Relaxed structures from a DFT study of H2S adsorbed on 4H-SiC(0001), with one H on each top Si atom

They can include metastable forms and reference structures, such as a clean host or a free molecule. Learned potentials proposed many of the starting structures, and made any amorphous part.

A slab (C48H26SSi48), relaxed in r2SCAN+rVV10 with the first 36 atoms held:
123
Lattice="10.6518 0 0 -5.3259 9.2248 0 0 0 28" pbc="T T F"
H 0 0 5
H 5.326 0 5
H 2.663 1.537 5
H 7.989 1.537 5
H 0 3.075 5
H 5.326 3.075 5
H -2.663 4.612 5
H 2.663 4.612 5
H 0 6.15 5
H 5.326 6.15 5
H -2.663 7.687 5
H 2.663 7.687 5
C 0 0 6.098
C 5.326 0 6.098
C 2.663 1.537 6.098
C 7.989 1.537 6.098
C 0 3.075 6.098
C 5.326 3.075 6.098
C -2.663 4.612 6.098
C 2.663 4.612 6.098
C 0 6.15 6.098
C 5.326 6.15 6.098
C -2.663 7.687 6.098
C 2.663 7.687 6.098
Si 3.551 0 6.729
Si 8.877 0 6.729
Si 0.888 1.537 6.729
Si 6.213 1.537 6.729
Si -1.775 3.075 6.729
Si 3.551 3.075 6.729
Si 0.888 4.612 6.729
Si 6.213 4.612 6.729
Si -1.775 6.15 6.729
Si 3.551 6.15 6.729
Si -4.438 7.687 6.729
Si 0.888 7.687 6.729
C 3.551 0 8.617
C 8.877 0 8.617
C 0.888 1.537 8.617
C 6.214 1.537 8.617
C -1.775 3.075 8.617
C 3.551 3.075 8.617
C 0.888 4.612 8.617
C 6.214 4.612 8.617
C -1.775 6.15 8.617
C 3.551 6.15 8.617
C -4.438 7.687 8.617
C 0.888 7.687 8.617
Si 0 0 9.246
Si 5.326 0 9.246
Si 2.663 1.538 9.246
Si 7.989 1.538 9.246
Si 0 3.075 9.246
Si 5.326 3.075 9.246
Si -2.663 4.612 9.246
Si 2.663 4.612 9.246
Si 0 6.15 9.246
Si 5.326 6.15 9.246
Si -2.663 7.687 9.246
Si 2.663 7.687 9.246
C 0 0 11.129
C 5.326 0 11.13
C 2.663 1.538 11.13
C 7.989 1.538 11.129
C 0 3.075 11.13
C 5.326 3.075 11.13
C -2.663 4.612 11.13
C 2.663 4.612 11.13
C 0 6.15 11.13
C 5.326 6.15 11.13
C -2.663 7.687 11.13
C 2.663 7.687 11.129
Si 1.776 0 11.764
Si 7.101 0 11.763
Si -0.887 1.538 11.763
Si 4.438 1.537 11.765
Si 1.775 3.075 11.765
Si 7.101 3.075 11.765
Si -0.888 4.612 11.765
Si 4.438 4.612 11.764
Si -3.55 6.15 11.765
Si 1.775 6.149 11.763
Si -0.888 7.687 11.765
Si 4.439 7.687 11.763
C 1.776 0 13.656
C 7.101 0 13.655
C -0.887 1.538 13.655
C 4.439 1.537 13.657
C 1.775 3.075 13.657
C 7.102 3.075 13.658
C -0.888 4.612 13.657
C 4.438 4.612 13.657
C -3.551 6.15 13.657
C 1.775 6.149 13.655
C -0.888 7.687 13.657
C 4.438 7.687 13.655
Si 0.001 0 14.273
Si 5.326 0 14.274
Si 2.663 1.537 14.275
Si 7.99 1.536 14.27
Si 0 3.075 14.274
Si 5.326 3.074 14.274
Si -2.663 4.612 14.275
Si 2.663 4.613 14.274
Si 0 6.15 14.274
Si 5.326 6.15 14.271
Si -2.663 7.688 14.275
Si 2.663 7.686 14.268
H 0.001 0.001 15.763
H 5.33 0 15.764
H 2.663 1.536 15.765
H 7.992 1.533 15.762
H -0.002 3.073 15.764
H 5.326 3.075 15.765
H -2.663 4.612 15.765
H 2.664 4.616 15.764
H 0.002 6.15 15.764
H 5.325 6.152 15.763
H -2.665 7.688 15.765
H 2.658 7.684 15.759
H 3.404 9.168 17.731
H 4.267 7.451 17.842
S 4.013 8.458 18.692

A slab (C48H26SSi48), relaxed in r2SCAN+rVV10 with the first 36 atoms held:
123
Lattice="10.6518 0 0 -5.3259 9.2248 0 0 0 28" pbc="T T F"
H 0 0 5
H 5.326 0 5
H 2.663 1.537 5
H 7.989 1.537 5
H 0 3.075 5
H 5.326 3.075 5
H -2.663 4.612 5
H 2.663 4.612 5
H 0 6.15 5
H 5.326 6.15 5
H -2.663 7.687 5
H 2.663 7.687 5
C 0 0 6.098
C 5.326 0 6.098
C 2.663 1.537 6.098
C 7.989 1.537 6.098
C 0 3.075 6.098
C 5.326 3.075 6.098
C -2.663 4.612 6.098
C 2.663 4.612 6.098
C 0 6.15 6.098
C 5.326 6.15 6.098
C -2.663 7.687 6.098
C 2.663 7.687 6.098
Si 3.551 0 6.729
Si 8.877 0 6.729
Si 0.888 1.537 6.729
Si 6.213 1.537 6.729
Si -1.775 3.075 6.729
Si 3.551 3.075 6.729
Si 0.888 4.612 6.729
Si 6.213 4.612 6.729
Si -1.775 6.15 6.729
Si 3.551 6.15 6.729
Si -4.438 7.687 6.729
Si 0.888 7.687 6.729
C 3.551 0 8.617
C 8.877 0 8.617
C 0.888 1.537 8.617
C 6.214 1.537 8.617
C -1.775 3.075 8.617
C 3.551 3.075 8.617
C 0.888 4.612 8.617
C 6.214 4.612 8.617
C -1.775 6.15 8.617
C 3.551 6.15 8.617
C -4.438 7.687 8.617
C 0.888 7.687 8.617
Si 0 0 9.246
Si 5.326 0 9.246
Si 2.663 1.538 9.246
Si 7.989 1.537 9.246
Si 0 3.075 9.246
Si 5.326 3.075 9.246
Si -2.663 4.612 9.246
Si 2.663 4.612 9.246
Si 0 6.15 9.246
Si 5.326 6.15 9.246
Si -2.663 7.687 9.246
Si 2.663 7.687 9.246
C 0 0 11.129
C 5.327 0 11.13
C 2.664 1.538 11.13
C 7.989 1.537 11.13
C 0.001 3.075 11.13
C 5.326 3.075 11.13
C -2.663 4.612 11.129
C 2.663 4.612 11.13
C 0.001 6.15 11.129
C 5.326 6.15 11.13
C -2.662 7.688 11.129
C 2.663 7.687 11.13
Si 1.776 0 11.764
Si 7.102 0 11.765
Si -0.887 1.537 11.765
Si 4.439 1.538 11.765
Si 1.776 3.075 11.765
Si 7.101 3.075 11.764
Si -0.887 4.612 11.763
Si 4.439 4.612 11.764
Si -3.55 6.15 11.763
Si 1.776 6.15 11.764
Si -0.887 7.688 11.763
Si 4.439 7.688 11.764
C 1.776 0.001 13.655
C 7.102 0 13.657
C -0.887 1.537 13.657
C 4.439 1.538 13.657
C 1.776 3.075 13.657
C 7.101 3.074 13.655
C -0.887 4.612 13.655
C 4.439 4.612 13.657
C -3.55 6.15 13.655
C 1.775 6.15 13.657
C -0.887 7.688 13.655
C 4.439 7.687 13.657
Si 0.002 0 14.274
Si 5.327 0 14.275
Si 2.663 1.537 14.275
Si 7.99 1.538 14.274
Si 0.001 3.075 14.274
Si 5.327 3.075 14.274
Si -2.663 4.612 14.269
Si 2.663 4.612 14.274
Si 5.327 6.15 14.27
Si -0.001 6.15 14.27
Si -2.662 7.688 14.272
Si 2.663 7.688 14.274
H 2.663 1.536 15.765
H 7.989 1.54 15.764
H -0.001 3.078 15.764
H 5.329 3.078 15.764
H 2.664 4.613 15.764
H 7.989 4.61 15.76
H -0.005 6.15 15.762
H 5.33 6.149 15.763
H -2.661 7.689 15.761
H 2.664 7.687 15.764
H -5.323 9.222 15.765
H -0.001 9.222 15.765
H 7.069 6.101 17.698
H -1.677 5.947 17.926
S -2.721 6.234 18.718

A slab (C48H26SSi48), relaxed in r2SCAN+rVV10 with the first 36 atoms held:
123
Lattice="10.6518 0 0 -5.3259 9.2248 0 0 0 28" pbc="T T F"
H 0 0 5
H 5.326 0 5
H 2.663 1.537 5
H 7.989 1.537 5
H 0 3.075 5
H 5.326 3.075 5
H -2.663 4.612 5
H 2.663 4.612 5
H 0 6.15 5
H 5.326 6.15 5
H -2.663 7.687 5
H 2.663 7.687 5
C 0 0 6.098
C 5.326 0 6.098
C 2.663 1.537 6.098
C 7.989 1.537 6.098
C 0 3.075 6.098
C 5.326 3.075 6.098
C -2.663 4.612 6.098
C 2.663 4.612 6.098
C 0 6.15 6.098
C 5.326 6.15 6.098
C -2.663 7.687 6.098
C 2.663 7.687 6.098
Si 3.551 0 6.729
Si 8.877 0 6.729
Si 0.888 1.537 6.729
Si 6.213 1.537 6.729
Si -1.775 3.075 6.729
Si 3.551 3.075 6.729
Si 0.888 4.612 6.729
Si 6.213 4.612 6.729
Si -1.775 6.15 6.729
Si 3.551 6.15 6.729
Si -4.438 7.687 6.729
Si 0.888 7.687 6.729
C 3.551 0 8.617
C 8.877 0 8.617
C 0.888 1.537 8.617
C 6.214 1.537 8.617
C -1.775 3.075 8.617
C 3.551 3.075 8.617
C 0.888 4.612 8.617
C 6.214 4.612 8.617
C -1.775 6.15 8.617
C 3.551 6.15 8.617
C -4.438 7.687 8.617
C 0.888 7.687 8.617
Si 0 0 9.245
Si 5.326 0 9.246
Si 2.663 1.537 9.245
Si 7.989 1.537 9.245
Si 0 3.075 9.245
Si 5.326 3.075 9.246
Si -2.663 4.612 9.245
Si 2.663 4.612 9.245
Si 0 6.15 9.245
Si 5.326 6.15 9.246
Si -2.663 7.687 9.245
Si 2.663 7.687 9.246
C 0 0 11.129
C 5.326 0 11.129
C 2.663 1.537 11.129
C 7.989 1.537 11.128
C 0 3.075 11.128
C 5.326 3.075 11.129
C -2.663 4.612 11.128
C 2.663 4.612 11.128
C 5.326 6.15 11.129
C 0 6.15 11.128
C -2.663 7.687 11.129
C 2.663 7.687 11.129
Si 1.776 0 11.763
Si 7.101 0 11.764
Si -0.888 1.537 11.762
Si 4.439 1.537 11.764
Si 1.776 3.075 11.762
Si 7.101 3.075 11.763
Si -0.887 4.612 11.762
Si 4.438 4.612 11.764
Si 1.776 6.15 11.763
Si -3.551 6.15 11.763
Si -0.887 7.688 11.763
Si 4.438 7.687 11.764
C 1.776 0 13.656
C 7.101 0 13.656
C -0.888 1.537 13.653
C 4.438 1.538 13.656
C 1.776 3.075 13.654
C 7.101 3.075 13.655
C -0.887 4.612 13.654
C 4.438 4.612 13.656
C -3.55 6.15 13.655
C 1.776 6.15 13.655
C -0.888 7.688 13.654
C 4.438 7.687 13.656
Si 0 0 14.272
Si 5.326 0 14.273
Si 2.663 1.538 14.272
Si 7.989 1.537 14.273
Si 0 3.074 14.266
Si 5.326 3.075 14.273
Si -2.663 4.612 14.267
Si 2.663 4.613 14.273
Si 5.326 6.15 14.273
Si 0.001 6.151 14.272
Si -2.662 7.687 14.272
Si 2.663 7.687 14.274
H -0.001 0.003 15.762
H 5.325 0 15.763
H 2.661 1.54 15.762
H 7.992 1.541 15.763
H -0.002 3.071 15.757
H 5.328 3.075 15.763
H -2.662 4.61 15.759
H 2.66 4.611 15.764
H 5.327 6.149 15.763
H 0 6.15 15.761
H -2.661 7.685 15.763
H 2.663 7.686 15.764
H -1.232 4.579 17.623
H 0.306 3.577 18.204
S -0.477 4.53 18.732
